Relaxed structures: Pt(001) on AlF3(01−12) (rhombohedral trifluoride structure)

The metal film is strained to fit the substrate, and the learned potential PET-MAD placed it. DFT then relaxed the substrate's upper half and the film's two nearest planes, with the rest of the film rigid.

The substrate's slab alone (24 Al and 72 F atoms), relaxed in r2SCAN+rVV10:
96
Lattice="9.603 0 0 0 10.0044 0 0 0 29.7978" pbc="T T F"
F 2.884 2.199 5.5
F 7.686 2.199 5.5
F 2.884 7.201 5.5
F 7.686 7.201 5.5
F 1.29 0.629 6.813
F 6.091 0.629 6.813
F 1.29 5.631 6.813
F 6.091 5.631 6.813
F 0.893 3.173 6.856
F 5.695 3.173 6.856
F 0.893 8.175 6.856
F 5.695 8.175 6.856
Al 2.368 2.1 7.082
Al 7.17 2.1 7.082
Al 2.368 7.102 7.082
Al 7.17 7.102 7.082
Al 0.002 4.584 7.382
Al 4.803 4.584 7.382
Al 0.002 9.586 7.382
Al 4.803 9.586 7.382
F 3.769 0.99 7.54
F 8.57 0.99 7.54
F 3.769 5.992 7.54
F 8.57 5.992 7.54
F 3.357 3.596 7.564
F 8.158 3.596 7.564
F 3.357 8.598 7.564
F 8.158 8.598 7.564
F 1.941 2.004 8.924
F 6.742 2.004 8.924
F 1.941 7.006 8.924
F 6.742 7.006 8.924
F 0.547 4.514 9.027
F 5.348 4.514 9.027
F 0.547 9.516 9.027
F 5.348 9.516 9.027
F 3.358 0.427 10.357
F 8.16 0.427 10.357
F 3.844 2.929 10.357
F 8.646 2.929 10.357
F 3.358 5.43 10.357
F 8.16 5.43 10.357
F 3.844 7.931 10.357
F 8.646 7.931 10.357
Al 2.401 1.911 10.707
Al 7.202 1.911 10.707
Al 0 4.412 10.707
Al 4.801 4.412 10.707
Al 2.401 6.913 10.707
Al 7.202 6.913 10.707
Al 0 9.414 10.707
Al 4.801 9.414 10.707
F 0.966 0.895 11.068
F 5.768 0.895 11.068
F 1.444 3.383 11.068
F 6.245 3.383 11.068
F 0.966 5.898 11.068
F 5.768 5.898 11.068
F 1.444 8.385 11.068
F 6.245 8.385 11.068
F 2.958 1.809 12.387
F 7.76 1.809 12.387
F 2.958 6.811 12.387
F 7.76 6.811 12.387
F 4.345 4.319 12.489
F 9.146 4.319 12.489
F 4.345 9.321 12.489
F 9.146 9.321 12.489
F 0.964 2.727 13.85
F 5.766 2.727 13.85
F 0.964 7.729 13.85
F 5.766 7.729 13.85
F 1.375 0.33 13.872
F 6.177 0.33 13.872
F 1.375 5.332 13.872
F 6.177 5.332 13.872
Al 2.411 1.738 14.03
Al 7.212 1.738 14.03
Al 2.411 6.74 14.03
Al 7.212 6.74 14.03
Al 4.777 4.222 14.332
Al 9.579 4.222 14.332
Al 4.777 9.225 14.332
Al 9.579 9.225 14.332
F 3.696 0.69 14.601
F 8.498 0.69 14.601
F 3.303 3.148 14.559
F 8.104 3.148 14.559
F 3.696 5.692 14.601
F 8.498 5.692 14.601
F 3.303 8.15 14.559
F 8.104 8.15 14.559
F 0.492 4.125 15.913
F 5.293 4.125 15.913
F 0.492 9.127 15.913
F 5.293 9.127 15.913

The strained film alone (52 Pt atoms), relaxed in r2SCAN+rVV10:
52
Lattice="9.603 0 0 0 10.0044 0 0 0 29.7978" pbc="T T F"
Pt 2.24 0.545 17.994
Pt 5.933 1.315 17.994
Pt 0.024 2.085 17.994
Pt 3.717 2.854 17.994
Pt 7.411 3.624 17.994
Pt 1.501 4.393 17.994
Pt 5.194 5.163 17.994
Pt 8.888 5.933 17.994
Pt 2.978 6.702 17.994
Pt 6.672 7.472 17.994
Pt 0.762 8.241 17.994
Pt 4.456 9.011 17.994
Pt 8.149 9.78 17.994
Pt 0.393 0.163 19.971
Pt 4.087 0.932 19.971
Pt 7.78 1.702 19.971
Pt 1.87 2.471 19.971
Pt 5.564 3.241 19.971
Pt 9.257 4.011 19.971
Pt 3.348 4.78 19.971
Pt 7.041 5.55 19.971
Pt 1.132 6.319 19.971
Pt 4.825 7.089 19.971
Pt 8.519 7.858 19.971
Pt 2.609 8.628 19.971
Pt 6.303 9.398 19.971
Pt 2.24 0.55 21.976
Pt 5.934 1.32 21.976
Pt 0.024 2.089 21.976
Pt 3.718 2.859 21.976
Pt 7.411 3.628 21.976
Pt 1.502 4.398 21.976
Pt 5.195 5.168 21.976
Pt 8.889 5.937 21.976
Pt 2.979 6.707 21.976
Pt 6.672 7.476 21.976
Pt 0.763 8.246 21.976
Pt 4.456 9.015 21.976
Pt 8.15 9.785 21.976
Pt 0.394 0.165 23.939
Pt 4.087 0.935 23.939
Pt 7.78 1.704 23.939
Pt 1.871 2.474 23.939
Pt 5.564 3.244 23.939
Pt 9.258 4.013 23.939
Pt 3.348 4.783 23.939
Pt 7.042 5.552 23.939
Pt 1.132 6.322 23.939
Pt 4.826 7.091 23.939
Pt 8.519 7.861 23.939
Pt 2.61 8.631 23.939
Pt 6.303 9.4 23.939
